Relaxed structures from a DFT study of Ga on As's site near the interface of pseudomorphic Al0.25Ga0.75As on GaAs(001)

They can include metastable forms and reference structures, such as a clean host or a free molecule. Learned potentials proposed many of the starting structures, and made any amorphous part.

A periodic cell (Al12As95Ga85), relaxed in HSE06:
192
Lattice="11.3359 0 0 0 11.3359 0 0 0 34.0223" pbc="T T T"
As 1.415 1.414 0.711
As 7.083 1.414 0.704
As 4.256 4.255 0.704
As 9.926 4.254 0.709
As 1.415 7.082 0.704
As 7.082 7.081 0.71
As 4.255 9.925 0.709
As 9.924 9.922 0.704
Ga 2.835 0.001 2.128
Ga 8.503 0 2.123
Ga 0.002 2.833 2.128
Ga 5.669 2.834 2.123
Ga 2.835 5.669 2.123
Ga 8.504 5.667 2.126
Ga 0.001 8.502 2.123
Ga 5.668 8.503 2.126
As 4.253 1.418 3.538
As 9.919 1.416 3.538
As 1.419 4.252 3.538
As 7.086 4.251 3.537
As 4.252 7.085 3.537
As 9.921 7.085 3.537
As 1.417 9.919 3.538
As 7.086 9.92 3.537
Ga 0 -0.001 4.954
Ga 5.669 0 4.952
Ga 2.835 2.834 4.954
Ga 8.502 2.833 4.953
Ga 0.001 5.668 4.952
Ga 5.669 5.668 4.952
Ga 2.834 8.502 4.953
Ga 8.503 8.502 4.952
As 1.417 1.417 6.366
As 7.085 1.417 6.365
As 4.252 4.251 6.366
As 9.92 4.251 6.365
As 1.417 7.085 6.365
As 7.085 7.085 6.366
As 4.251 9.919 6.365
As 9.919 9.918 6.366
Ga 2.834 -0.001 7.781
Ga 8.501 -0.001 7.781
Ga 0 2.833 7.781
Ga 5.669 2.833 7.781
Ga 2.834 5.668 7.781
Ga 8.502 5.667 7.781
Ga 0 8.5 7.781
Ga 5.668 8.502 7.781
As 4.252 1.417 9.194
As 9.918 1.416 9.193
As 7.086 4.25 9.194
As 1.417 4.252 9.194
As 4.25 7.085 9.194
As 9.92 7.084 9.195
As 1.417 9.917 9.193
As 7.084 9.919 9.195
Ga 5.668 0 10.611
Ga 2.836 2.835 10.607
Ga 8.502 2.832 10.611
Ga 0.001 5.667 10.611
Ga 5.667 5.667 10.608
Ga 2.833 8.501 10.611
Ga 8.502 8.501 10.608
Ga 11.334 11.333 10.607
As 1.416 1.416 12.013
As 7.085 1.416 12.027
As 9.921 4.248 12.023
As 4.252 4.251 12.023
As 1.417 7.084 12.027
As 7.084 7.084 12.019
As 4.248 9.92 12.023
As 9.918 9.917 12.023
Ga 2.828 0.004 13.435
Ga 0.004 2.827 13.435
Ga 5.667 2.835 13.441
Ga 2.835 5.666 13.441
Ga 8.501 5.667 13.434
Ga 5.667 8.5 13.434
Ga 11.334 8.501 13.441
Ga 8.502 11.333 13.441
As 4.241 1.42 14.85
As 1.421 4.241 14.85
As 9.926 1.412 14.851
As 7.088 4.253 14.852
As 4.253 7.087 14.852
As 9.915 7.081 14.851
As 1.413 9.925 14.851
As 7.081 9.914 14.851
Ga 2.836 2.835 16.282
Ga 8.511 2.833 16.261
Ga 5.672 5.671 16.267
Ga 11.334 5.655 16.256
Ga 2.834 8.511 16.261
Ga 8.496 8.495 16.269
Ga 5.655 11.333 16.256
Ga 11.333 11.332 16.28
As 1.415 1.415 17.694
As 7.079 1.415 17.65
As 9.923 4.247 17.685
As 4.262 4.262 17.686
As 1.416 7.079 17.65
As 7.083 7.082 17.696
As 4.248 9.923 17.686
As 9.907 9.907 17.686
Ga 2.837 0.005 19.116
Ga 0.006 2.836 19.116
Ga 5.694 2.836 19.083
Ga 2.836 5.693 19.084
Ga 8.508 5.66 19.107
Ga 5.661 8.507 19.107
Ga 11.33 8.465 19.078
Ga 8.465 11.329 19.078
As 4.274 1.448 20.494
As 9.884 1.394 20.479
As 7.1 4.248 20.537
As 1.449 4.273 20.495
As 4.248 7.099 20.537
As 9.918 7.067 20.539
As 1.395 9.883 20.479
As 7.068 9.918 20.539
Al 5.643 0.027 21.932
Ga 8.52 2.804 21.942
Al 0.028 5.643 21.932
Al 5.681 5.68 21.937
Ga 2.805 8.52 21.942
Ga 8.485 8.485 21.949
Al 11.28 11.28 21.882
Ga 2.85 2.849 21.951
Ga 1.396 1.395 23.16
As 4.284 4.283 23.347
As 9.894 9.893 23.348
As 7.078 1.411 23.367
As 10.027 4.145 23.375
As 1.412 7.077 23.367
As 7.079 7.079 23.374
As 4.146 10.026 23.375
Ga 5.671 2.854 24.768
Ga 8.543 5.631 24.797
Ga 2.855 5.67 24.768
Ga 5.631 8.542 24.797
Ga 11.326 8.503 24.768
Ga 8.503 11.325 24.768
Ga 2.755 0.093 24.98
Ga 0.092 2.754 24.979
As 7.096 4.243 26.214
As 4.244 7.095 26.214
As 9.931 7.081 26.212
As 7.081 9.93 26.212
As 9.891 1.377 26.263
As 4.288 1.466 26.267
As 1.467 4.286 26.267
As 1.378 9.89 26.263
Al 5.678 5.677 27.622
Ga 8.497 8.496 27.632
Al 5.684 0.001 27.654
Ga 8.489 2.836 27.666
Ga 2.862 2.861 27.695
Al 0.002 5.683 27.654
Ga 2.837 8.488 27.666
Al 11.315 11.314 27.679
As 1.416 1.415 29.059
As 7.083 1.412 29.082
As 4.282 4.281 29.082
As 9.927 4.254 29.059
As 1.413 7.082 29.082
As 7.083 7.082 29.053
As 4.255 9.926 29.059
As 9.904 9.903 29.08
Ga 2.834 0.003 30.483
Ga 0.004 2.833 30.483
Ga 5.674 2.84 30.497
Ga 2.841 5.673 30.497
Ga 8.504 5.669 30.478
Ga 5.67 8.503 30.478
Ga 11.332 8.501 30.497
Ga 8.502 11.331 30.497
As 4.25 1.419 31.902
As 9.924 1.417 31.903
As 1.42 4.249 31.902
As 7.094 4.256 31.906
As 4.257 7.093 31.906
As 9.917 7.08 31.906
As 1.418 9.923 31.902
As 7.081 9.916 31.906
Al 0.003 0.002 33.315
Al 5.666 0.001 33.313
Ga 2.834 2.833 33.323
Ga 8.508 2.835 33.322
Al 0.002 5.665 33.313
Al 5.672 5.67 33.313
Ga 2.836 8.507 33.322
Ga 8.501 8.5 33.323

A periodic cell (Al12As95Ga85, charge -1, net moment 1 μB), relaxed in HSE06:
192
Lattice="11.3359 0 0 0 11.3359 0 0 0 34.0223" pbc="T T T"
As 1.413 1.416 0.708
As 7.082 1.416 0.699
As 4.254 4.256 0.7
As 9.923 4.256 0.703
As 1.414 7.084 0.699
As 7.081 7.083 0.705
As 4.254 9.925 0.703
As 9.922 9.924 0.7
Ga 2.834 0.001 2.12
Ga 8.501 0.002 2.116
Ga -0.001 2.836 2.12
Ga 5.668 2.836 2.115
Ga 2.834 5.67 2.116
Ga 8.502 5.669 2.118
Ga 0 8.503 2.115
Ga 5.667 8.504 2.118
As 4.252 1.419 3.535
As 9.918 1.418 3.536
As 1.417 4.253 3.535
As 7.085 4.252 3.535
As 4.25 7.086 3.535
As 9.919 7.086 3.535
As 1.416 9.919 3.535
As 7.085 9.921 3.535
Ga 5.668 0.001 4.95
Ga 0 5.669 4.95
Ga 5.668 5.669 4.95
Ga 8.502 8.503 4.95
Ga -0.001 0.001 4.95
Ga 2.834 2.836 4.95
Ga 8.501 2.835 4.95
Ga 2.833 8.503 4.95
As 1.417 1.418 6.366
As 7.085 1.418 6.366
As 4.251 4.252 6.366
As 9.919 4.252 6.366
As 1.417 7.085 6.366
As 7.085 7.086 6.366
As 4.251 9.92 6.366
As 9.919 9.919 6.366
Ga 2.834 0 7.783
Ga 8.501 0.001 7.782
Ga 0 2.835 7.783
Ga 5.668 2.834 7.782
Ga 2.834 5.669 7.782
Ga 8.502 5.668 7.783
Ga 0 8.502 7.782
Ga 5.668 8.503 7.783
As 4.252 1.417 9.196
As 9.918 1.417 9.196
As 1.417 4.252 9.196
As 7.085 4.25 9.197
As 4.25 7.085 9.197
As 9.92 7.085 9.197
As 1.417 9.918 9.196
As 7.085 9.92 9.197
Ga 5.668 0.001 10.618
Ga 2.835 2.835 10.614
Ga 8.502 2.833 10.618
Ga 0.001 5.668 10.618
Ga 5.667 5.667 10.615
Ga 2.833 8.502 10.618
Ga 8.502 8.502 10.615
Ga 11.334 11.334 10.613
As 1.417 1.416 12.019
As 7.085 1.417 12.032
As 9.92 4.249 12.029
As 4.252 4.251 12.028
As 1.417 7.085 12.032
As 7.085 7.084 12.024
As 4.25 9.92 12.029
As 9.919 9.918 12.028
Ga 2.829 0.003 13.445
Ga 0.004 2.829 13.444
Ga 8.501 5.668 13.446
Ga 5.669 8.5 13.446
Ga 5.667 2.835 13.453
Ga 2.835 5.666 13.452
Ga -0.001 8.502 13.453
Ga 8.503 11.334 13.452
As 4.242 1.419 14.858
As 9.927 1.414 14.859
As 1.42 4.241 14.857
As 7.087 4.253 14.86
As 4.254 7.086 14.859
As 9.916 7.082 14.859
As 1.415 9.926 14.859
As 7.083 9.915 14.859
Ga 0.002 0.001 16.294
Ga 2.833 2.832 16.296
Ga 8.511 2.834 16.276
Ga 5.669 5.668 16.284
Ga 11.334 5.656 16.272
Ga 2.835 8.51 16.276
Ga 8.5 8.499 16.285
Ga 5.658 11.333 16.272
As 1.417 1.416 17.709
As 7.082 1.416 17.662
As 9.923 4.247 17.696
As 4.257 4.256 17.698
As 1.417 7.078 17.661
As 7.084 7.083 17.702
As 4.249 9.922 17.695
As 9.915 9.914 17.696
Ga 2.841 0.003 19.139
Ga 8.48 0.004 19.099
Ga 0.004 2.84 19.14
Ga 5.684 2.825 19.104
Ga 2.826 5.681 19.105
Ga 8.506 5.662 19.123
Ga 0.005 8.476 19.096
Ga 5.664 8.505 19.122
As 4.269 1.444 20.519
As 9.894 1.399 20.508
As 7.092 4.246 20.538
As 1.444 4.267 20.522
As 4.248 7.089 20.537
As 9.919 7.079 20.539
As 1.401 9.888 20.502
As 7.081 9.918 20.538
Al 5.654 0.013 21.942
Al 0.011 5.651 21.944
Al 11.324 11.314 21.923
Ga 2.809 2.805 21.994
Ga 8.52 2.824 21.96
Al 5.673 5.672 21.95
Ga 2.824 8.515 21.957
Ga 8.491 8.491 21.966
Ga 1.383 1.393 23.284
As 7.079 1.414 23.372
As 9.966 4.216 23.389
As 4.271 4.272 23.35
As 1.412 7.079 23.372
As 7.075 7.077 23.373
As 9.905 9.906 23.351
As 4.217 9.965 23.383
Ga 8.515 0.001 24.781
Ga 5.66 2.848 24.779
Ga 2.846 5.66 24.78
Ga 8.518 5.653 24.789
Ga 5.653 8.52 24.79
Ga 11.333 8.513 24.78
Ga 2.779 0.065 24.86
Ga 0.078 2.774 24.862
As 4.275 1.434 26.247
As 9.9 1.416 26.247
As 7.088 4.249 26.216
As 4.246 7.091 26.216
As 9.924 7.087 26.213
As 1.409 9.902 26.245
As 7.085 9.929 26.212
As 1.43 4.283 26.252
Al 5.68 0.007 27.64
Ga 8.487 2.83 27.65
Ga 2.848 2.853 27.646
Al 0.003 5.686 27.643
Al 5.67 5.673 27.619
Ga 2.827 8.49 27.649
Ga 8.501 8.504 27.625
Al 11.323 11.329 27.636
As 1.414 1.417 29.047
As 7.082 7.084 29.048
As 7.078 1.414 29.08
As 4.265 4.268 29.065
As 9.922 4.257 29.052
As 1.41 7.084 29.081
As 4.254 9.925 29.051
As 9.915 9.918 29.064
Ga 2.832 0.005 30.463
Ga 8.505 -0.001 30.48
Ga 0.002 2.835 30.463
Ga 5.665 2.84 30.481
Ga 2.837 5.668 30.48
Ga 8.502 5.671 30.465
Ga 5.668 8.505 30.465
Ga 11.332 8.509 30.481
As 4.246 1.419 31.897
As 9.924 1.42 31.897
As 1.416 4.249 31.897
As 7.087 4.257 31.898
As 4.254 7.09 31.897
As 9.916 7.085 31.898
As 1.418 9.928 31.898
As 7.082 9.919 31.898
Al 0.002 0.005 33.306
Al 5.666 0.002 33.302
Ga 2.83 2.833 33.312
Ga 8.505 2.837 33.307
Al -0.001 5.668 33.302
Al 5.669 5.672 33.304
Ga 2.834 8.507 33.307
Ga 8.499 8.502 33.31

A periodic cell (Al12As95Ga85, charge -2), relaxed in HSE06:
192
Lattice="11.3359 0 0 0 11.3359 0 0 0 34.0223" pbc="T T T"
As 1.414 1.415 0.708
As 7.083 1.415 0.695
As 4.254 4.254 0.697
As 9.922 4.256 0.698
As 1.415 7.083 0.695
As 7.082 7.083 0.702
As 4.255 9.923 0.698
As 9.923 9.923 0.697
Ga 2.836 -0.001 2.114
Ga 8.502 0.001 2.109
Ga 5.669 2.835 2.109
Ga 11.335 2.837 2.114
Ga 2.834 5.669 2.109
Ga 8.503 5.668 2.112
Ga 0.001 8.503 2.109
Ga 5.668 8.503 2.112
As 4.253 1.418 3.533
As 9.918 1.418 3.534
As 1.417 4.253 3.533
As 7.085 4.251 3.533
As 4.251 7.086 3.533
As 9.92 7.086 3.533
As 1.417 9.919 3.534
As 7.085 9.921 3.533
Ga 0 0.001 4.947
Ga 5.669 0.001 4.947
Ga 2.834 2.835 4.947
Ga 8.502 2.835 4.948
Ga 0 5.669 4.947
Ga 5.668 5.669 4.947
Ga 2.834 8.502 4.948
Ga 8.502 8.503 4.947
As 1.417 1.418 6.366
As 7.085 1.417 6.365
As 4.251 4.252 6.366
As 9.919 4.252 6.365
As 1.417 7.085 6.365
As 7.085 7.086 6.366
As 4.251 9.92 6.365
As 9.919 9.92 6.366
Ga 2.834 0 7.784
Ga 8.501 0.001 7.783
Ga 0 2.835 7.784
Ga 5.668 2.834 7.783
Ga 2.834 5.669 7.783
Ga 8.502 5.668 7.784
Ga 0 8.502 7.783
Ga 5.668 8.503 7.784
As 4.252 1.417 9.198
As 9.917 1.418 9.197
As 1.417 4.253 9.198
As 7.085 4.251 9.198
As 4.25 7.085 9.198
As 9.919 7.085 9.198
As 1.417 9.918 9.197
As 7.085 9.92 9.198
Ga 5.668 0.001 10.622
Ga 2.835 2.836 10.618
Ga 8.501 2.834 10.622
Ga 0 5.669 10.622
Ga 5.667 5.667 10.619
Ga 2.833 8.502 10.622
Ga 8.502 8.503 10.62
Ga 11.334 11.335 10.617
As 1.416 1.417 12.022
As 7.085 1.417 12.035
As 4.251 4.251 12.031
As 9.919 4.251 12.032
As 1.417 7.085 12.035
As 7.084 7.085 12.027
As 4.25 9.92 12.032
As 9.918 9.919 12.031
Ga 2.829 0.004 13.452
Ga 8.504 0 13.461
Ga 0.003 2.83 13.452
Ga 5.666 2.835 13.461
Ga 2.834 5.666 13.461
Ga 8.499 5.67 13.455
Ga -0.001 8.504 13.461
Ga 5.669 8.5 13.455
As 4.241 1.419 14.863
As 9.927 1.416 14.864
As 1.418 4.242 14.863
As 7.085 4.254 14.865
As 4.253 7.086 14.865
As 9.915 7.084 14.864
As 1.416 9.928 14.864
As 7.084 9.916 14.864
Ga 0.005 0.006 16.306
Ga 2.829 2.83 16.308
Ga 8.509 2.836 16.288
Ga 5.666 5.666 16.299
Ga 11.332 5.658 16.285
Ga 2.836 8.51 16.288
Ga 8.502 8.503 16.299
Ga 5.657 11.333 16.285
As 1.416 1.417 17.723
As 7.08 1.417 17.668
As 9.921 4.249 17.703
As 4.252 4.253 17.706
As 1.416 7.081 17.668
As 7.083 7.084 17.706
As 4.248 9.922 17.703
As 9.919 9.92 17.702
Ga 8.486 0.014 19.112
Ga 5.675 2.817 19.121
Ga 2.816 5.676 19.121
Ga 8.503 5.666 19.138
Ga 0.013 8.487 19.112
Ga 5.665 8.504 19.138
Ga 2.844 0.001 19.161
Ga 0 2.844 19.161
As 4.265 1.44 20.54
As 9.894 1.404 20.524
As 7.081 4.246 20.539
As 1.439 4.266 20.54
As 4.245 7.082 20.539
As 9.919 7.092 20.538
As 1.403 9.895 20.524
As 7.091 9.92 20.538
Al 0.014 0.015 21.956
Ga 2.77 2.77 22.034
Ga 8.517 2.842 21.976
Al 5.663 5.664 21.964
Al 11.333 5.661 21.954
Ga 2.841 8.518 21.976
Ga 8.496 8.497 21.985
Al 5.66 11.334 21.954
Ga 1.379 1.38 23.368
As 7.081 1.415 23.377
As 4.26 4.26 23.357
As 9.915 4.277 23.395
As 1.414 7.082 23.377
As 7.072 7.073 23.372
As 4.276 9.916 23.395
As 9.916 9.917 23.357
Ga 2.791 0.055 24.733
Ga 0.055 2.792 24.733
Ga 8.526 0.011 24.794
Ga 5.649 2.837 24.793
Ga 2.836 5.65 24.793
Ga 8.496 5.674 24.786
Ga 0.01 8.527 24.794
Ga 5.673 8.497 24.786
As 4.269 1.396 26.23
As 9.913 1.449 26.229
As 7.084 4.249 26.219
As 1.395 4.27 26.23
As 4.248 7.085 26.219
As 9.924 7.09 26.213
As 1.448 9.914 26.229
As 7.089 9.925 26.213
Al 0 0 27.592
Al 5.682 0.011 27.631
Ga 2.838 2.839 27.594
Ga 8.488 2.819 27.637
Al 0.011 5.683 27.631
Al 5.665 5.666 27.616
Ga 2.818 8.488 27.637
Ga 8.508 8.509 27.62
As 1.415 1.416 29.033
As 4.252 4.253 29.049
As 9.92 4.257 29.045
As 7.083 7.084 29.045
As 4.257 9.92 29.045
As 9.929 9.93 29.049
As 7.079 1.412 29.082
As 1.411 7.08 29.082
Ga 2.833 0.005 30.445
Ga 0.004 2.834 30.445
Ga 8.512 0 30.466
Ga 5.659 2.837 30.466
Ga 2.836 5.659 30.466
Ga 8.504 5.669 30.454
Ga -0.001 8.513 30.466
Ga 5.668 8.505 30.454
As 4.244 1.416 31.894
As 9.929 1.42 31.893
As 1.415 4.245 31.894
As 7.084 4.255 31.891
As 4.255 7.085 31.891
As 9.918 7.087 31.892
As 1.419 9.93 31.893
As 7.086 9.918 31.892
Al 0.004 0.005 33.299
Al 5.667 0.001 33.291
Ga 2.83 2.83 33.303
Ga 8.504 2.836 33.294
Al 0 5.668 33.291
Al 5.67 5.67 33.296
Ga 2.836 8.505 33.294
Ga 8.5 8.501 33.3

A periodic cell (Al24As192Ga168), relaxed in HSE06:
384
Lattice="11.3359 11.3359 0 -11.3359 11.3359 0 0 0 34.0223" pbc="T T T"
As 1.415 1.416 0.694
As -1.416 4.253 0.694
As 4.252 4.253 0.694
As -4.253 7.084 0.694
As 1.415 7.084 0.694
As 7.083 7.084 0.694
As -7.084 9.921 0.694
As -1.416 9.921 0.694
As 4.252 9.921 0.694
As 9.92 9.921 0.694
As -4.253 12.752 0.694
As 1.415 12.752 0.694
As 7.083 12.752 0.694
As -1.416 15.589 0.694
As 4.252 15.589 0.694
As 1.415 18.42 0.694
Ga -0.001 2.835 2.113
Ga -2.835 5.668 2.113
Ga 2.833 5.668 2.113
Ga -5.668 8.503 2.114
Ga -0.001 8.502 2.113
Ga 5.668 8.503 2.114
Ga -8.502 11.337 2.113
Ga -2.835 11.337 2.113
Ga 2.833 11.337 2.113
Ga 8.501 11.337 2.113
Ga -5.669 14.171 2.113
Ga -0.001 14.171 2.113
Ga 5.667 14.171 2.113
Ga -2.835 17.004 2.113
Ga 2.833 17.004 2.113
Ga -0.001 19.838 2.113
As -1.417 1.417 3.531
As -4.252 4.252 3.531
As 1.416 4.252 3.531
As -7.085 7.085 3.531
As -1.417 7.085 3.531
As 4.251 7.085 3.531
As -9.92 9.92 3.531
As -4.252 9.92 3.531
As 1.416 9.92 3.531
As 7.084 9.92 3.531
As -7.085 12.753 3.531
As -1.417 12.753 3.531
As 4.251 12.753 3.531
As -4.252 15.588 3.531
As 1.416 15.588 3.531
As -1.417 18.421 3.531
Ga -0.001 0.001 4.949
Ga -2.835 2.835 4.948
Ga 2.833 2.834 4.948
Ga -5.669 5.669 4.949
Ga -0.001 5.669 4.949
Ga 5.667 5.669 4.949
Ga -8.503 8.503 4.948
Ga -2.835 8.502 4.948
Ga 2.833 8.502 4.948
Ga 8.501 8.502 4.948
Ga -5.668 11.337 4.949
Ga -0.001 11.336 4.949
Ga 5.667 11.337 4.949
Ga -2.835 14.171 4.948
Ga 2.833 14.17 4.948
Ga -0.001 17.004 4.949
As 1.417 1.418 6.366
As -1.418 4.251 6.366
As 4.25 4.251 6.366
As -4.251 7.086 6.366
As 1.417 7.086 6.366
As 7.085 7.086 6.366
As -7.086 9.919 6.366
As -1.418 9.919 6.366
As 4.25 9.919 6.366
As 9.918 9.919 6.366
As -4.251 12.754 6.366
As 1.417 12.754 6.366
As 7.085 12.754 6.366
As -1.418 15.587 6.366
As 4.25 15.587 6.366
As 1.417 18.422 6.366
Ga 0 2.835 7.783
Ga -2.834 5.668 7.783
Ga 2.833 5.668 7.783
Ga -5.669 8.502 7.783
Ga -0.001 8.502 7.783
Ga 5.667 8.502 7.783
Ga -8.503 11.336 7.783
Ga -2.835 11.336 7.783
Ga 2.833 11.336 7.783
Ga 8.501 11.336 7.783
Ga -5.669 14.17 7.783
Ga -0.001 14.17 7.783
Ga 5.667 14.17 7.783
Ga -2.834 17.004 7.783
Ga 2.833 17.004 7.783
Ga -0.001 19.838 7.783
As -1.417 1.417 9.201
As -4.251 4.251 9.201
As 1.417 4.251 9.201
As -7.085 7.085 9.201
As -1.417 7.085 9.201
As 4.25 7.085 9.201
As -9.919 9.919 9.201
As -4.251 9.919 9.201
As 1.417 9.919 9.201
As 7.084 9.919 9.201
As -7.085 12.753 9.201
As -1.417 12.753 9.201
As 4.25 12.753 9.201
As -4.251 15.587 9.201
As 1.417 15.587 9.201
As -1.417 18.421 9.201
Ga -0.001 0 10.618
Ga -2.835 2.834 10.618
Ga 2.834 2.834 10.618
Ga -5.668 5.668 10.618
Ga 0 5.668 10.618
Ga 5.668 5.668 10.618
Ga -8.502 8.502 10.618
Ga -2.834 8.502 10.618
Ga 2.834 8.502 10.618
Ga 8.502 8.502 10.618
Ga -5.668 11.336 10.618
Ga -0.001 11.336 10.618
Ga 5.667 11.336 10.618
Ga -2.835 14.17 10.618
Ga 2.834 14.17 10.618
Ga -0.001 17.004 10.618
As 1.416 1.417 12.036
As -1.418 4.251 12.036
As 4.251 4.251 12.036
As -4.251 7.085 12.036
As 1.417 7.085 12.036
As 7.084 7.085 12.036
As -7.085 9.919 12.036
As -1.417 9.919 12.036
As 4.25 9.919 12.036
As 9.918 9.919 12.036
As -4.251 12.753 12.036
As 1.416 12.753 12.036
As 7.084 12.753 12.036
As -1.418 15.587 12.036
As 4.251 15.587 12.036
As 1.417 18.421 12.036
Ga -0.001 2.834 13.453
Ga -2.834 5.668 13.453
Ga 2.834 5.668 13.454
Ga -5.668 8.502 13.453
Ga 0 8.502 13.453
Ga 5.668 8.502 13.453
Ga -8.502 11.336 13.454
Ga -2.834 11.336 13.453
Ga 2.833 11.336 13.454
Ga 8.501 11.336 13.453
Ga -5.668 14.17 13.453
Ga -0.001 14.17 13.453
Ga 5.667 14.17 13.453
Ga -2.834 17.004 13.453
Ga 2.834 17.004 13.454
Ga 0 19.838 13.453
As -1.418 1.417 14.871
As -4.251 4.251 14.871
As 1.417 4.251 14.871
As -7.086 7.085 14.871
As -1.418 7.085 14.871
As 4.25 7.086 14.871
As -9.919 9.919 14.871
As -4.251 9.919 14.871
As 1.417 9.919 14.871
As 7.085 9.919 14.871
As -7.086 12.753 14.871
As -1.418 12.753 14.871
As 4.25 12.753 14.871
As -4.251 15.587 14.871
As 1.417 15.587 14.871
As -1.418 18.421 14.871
Ga 0 0 16.288
Ga -2.834 2.834 16.289
Ga 2.834 2.834 16.289
Ga -5.668 5.668 16.288
Ga 0 5.668 16.288
Ga 5.668 5.668 16.288
Ga -8.502 8.502 16.289
Ga -2.834 8.502 16.289
Ga 2.834 8.502 16.289
Ga 8.502 8.502 16.289
Ga -5.668 11.336 16.288
Ga 0 11.336 16.288
Ga 5.668 11.336 16.288
Ga -2.834 14.17 16.289
Ga 2.834 14.17 16.289
Ga 0 17.004 16.288
As 1.416 1.416 17.706
As -1.417 4.252 17.706
As 4.251 4.252 17.706
As -4.252 7.084 17.706
As 1.416 7.084 17.706
As 7.084 7.085 17.706
As -7.085 9.92 17.706
As -1.417 9.92 17.706
As 4.251 9.92 17.706
As 9.919 9.92 17.706
As -4.252 12.753 17.706
As 1.416 12.752 17.706
As 7.084 12.753 17.706
As -1.417 15.588 17.706
As 4.251 15.588 17.706
As 1.416 18.42 17.706
Ga 0 2.834 19.123
Ga -2.834 5.668 19.123
Ga 2.834 5.668 19.123
Ga -5.668 8.502 19.123
Ga 0 8.502 19.123
Ga 5.668 8.502 19.123
Ga -8.502 11.336 19.123
Ga -2.834 11.336 19.123
Ga 2.834 11.336 19.123
Ga 8.502 11.336 19.123
Ga -5.668 14.17 19.123
Ga 0 14.17 19.123
Ga 5.668 14.17 19.123
Ga -2.834 17.004 19.123
Ga 2.834 17.004 19.123
Ga 0 19.838 19.123
As -1.416 1.416 20.543
As -4.253 4.253 20.543
As 1.415 4.253 20.543
As -7.084 7.084 20.543
As -1.416 7.084 20.543
As 4.252 7.084 20.543
As -9.921 9.921 20.543
As -4.253 9.921 20.543
As 1.415 9.921 20.543
As 7.083 9.921 20.543
As -7.084 12.752 20.543
As -1.416 12.752 20.543
As 4.252 12.752 20.543
As -4.253 15.589 20.543
As 1.415 15.589 20.543
As -1.416 18.42 20.543
Al 0 0 21.958
Ga -2.834 2.834 21.96
Ga 2.834 2.834 21.96
Al -5.668 5.668 21.958
Al 0 5.668 21.958
Al 5.668 5.668 21.958
Ga -8.502 8.502 21.96
Ga -2.834 8.502 21.96
Ga 2.834 8.502 21.96
Ga 8.502 8.502 21.96
Al -5.668 11.336 21.958
Al 0 11.336 21.958
Al 5.668 11.336 21.958
Ga -2.834 14.17 21.96
Ga 2.834 14.17 21.96
Al 0 17.004 21.958
As 1.414 1.415 23.374
As -1.415 4.254 23.374
As 4.253 4.254 23.374
As -4.254 7.083 23.374
As 1.414 7.083 23.374
As 7.082 7.083 23.374
As -7.083 9.922 23.374
As -1.415 9.922 23.374
As 4.253 9.922 23.374
As 9.921 9.922 23.374
As -4.254 12.751 23.374
As 1.414 12.751 23.374
As 7.082 12.751 23.374
As -1.415 15.59 23.374
As 4.253 15.59 23.374
As 1.414 18.419 23.374
Ga 0 2.834 24.794
Ga -2.834 5.668 24.794
Ga 2.834 5.668 24.794
Ga -5.668 8.502 24.794
Ga 0 8.502 24.794
Ga 5.668 8.502 24.794
Ga -8.502 11.336 24.794
Ga -2.834 11.336 24.794
Ga 2.834 11.336 24.794
Ga 8.502 11.336 24.794
Ga -5.668 14.17 24.794
Ga 0 14.17 24.794
Ga 5.668 14.17 24.794
Ga -2.834 17.004 24.794
Ga 2.834 17.004 24.794
Ga 0 19.838 24.794
As -1.415 1.415 26.214
As -4.253 4.253 26.214
As 1.415 4.253 26.214
As -7.083 7.083 26.214
As -1.415 7.083 26.214
As 4.253 7.083 26.214
As -9.921 9.921 26.214
As -4.253 9.921 26.214
As 1.415 9.921 26.214
As 7.083 9.921 26.214
As -7.083 12.751 26.214
As -1.415 12.751 26.214
As 4.253 12.751 26.214
As -4.253 15.589 26.214
As 1.415 15.589 26.214
As -1.415 18.419 26.214
Al 0 0.001 27.629
Ga -2.834 2.834 27.63
Ga 2.834 2.834 27.63
Al -5.668 5.668 27.629
Al 0 5.668 27.629
Al 5.668 5.668 27.629
Ga -8.502 8.502 27.63
Ga -2.834 8.502 27.63
Ga 2.834 8.502 27.63
Ga 8.502 8.502 27.63
Al -5.668 11.337 27.629
Al 0 11.337 27.629
Al 5.668 11.337 27.629
Ga -2.834 14.17 27.63
Ga 2.834 14.17 27.63
Al 0 17.004 27.629
As 1.415 1.415 29.045
As -1.415 4.254 29.045
As 4.253 4.254 29.045
As -4.254 7.083 29.045
As 1.414 7.083 29.045
As 7.082 7.083 29.045
As -7.083 9.922 29.045
As -1.415 9.922 29.045
As 4.253 9.922 29.045
As 9.921 9.922 29.045
As -4.253 12.751 29.045
As 1.414 12.751 29.045
As 7.082 12.751 29.045
As -1.415 15.59 29.045
As 4.253 15.59 29.045
As 1.414 18.419 29.045
Ga 0 2.834 30.465
Ga -2.834 5.668 30.465
Ga 2.833 5.668 30.465
Ga -5.668 8.502 30.465
Ga -0.001 8.502 30.465
Ga 5.668 8.502 30.465
Ga -8.502 11.336 30.465
Ga -2.834 11.336 30.465
Ga 2.834 11.336 30.465
Ga 8.501 11.336 30.465
Ga -5.668 14.17 30.465
Ga 0 14.17 30.465
Ga 5.667 14.17 30.465
Ga -2.834 17.004 30.465
Ga 2.833 17.004 30.465
Ga -0.001 19.838 30.465
As -1.415 1.415 31.884
As -4.254 4.254 31.884
As 1.414 4.254 31.884
As -7.083 7.083 31.884
As -1.415 7.083 31.884
As 4.253 7.083 31.884
As -9.922 9.922 31.884
As -4.254 9.922 31.884
As 1.414 9.922 31.884
As 7.082 9.922 31.884
As -7.083 12.751 31.884
As -1.415 12.751 31.884
As 4.253 12.751 31.884
As -4.254 15.59 31.884
As 1.414 15.59 31.884
As -1.415 18.419 31.884
Al 0 0.001 33.301
Ga -2.834 2.835 33.3
Ga 2.834 2.834 33.3
Al -5.668 5.669 33.301
Al 0 5.669 33.301
Al 5.668 5.669 33.301
Ga -8.502 8.503 33.3
Ga -2.834 8.502 33.3
Ga 2.834 8.503 33.3
Ga 8.502 8.502 33.3
Al -5.668 11.337 33.301
Al 0 11.337 33.301
Al 5.667 11.337 33.301
Ga -2.834 14.171 33.3
Ga 2.833 14.17 33.3
Al 0 17.005 33.301
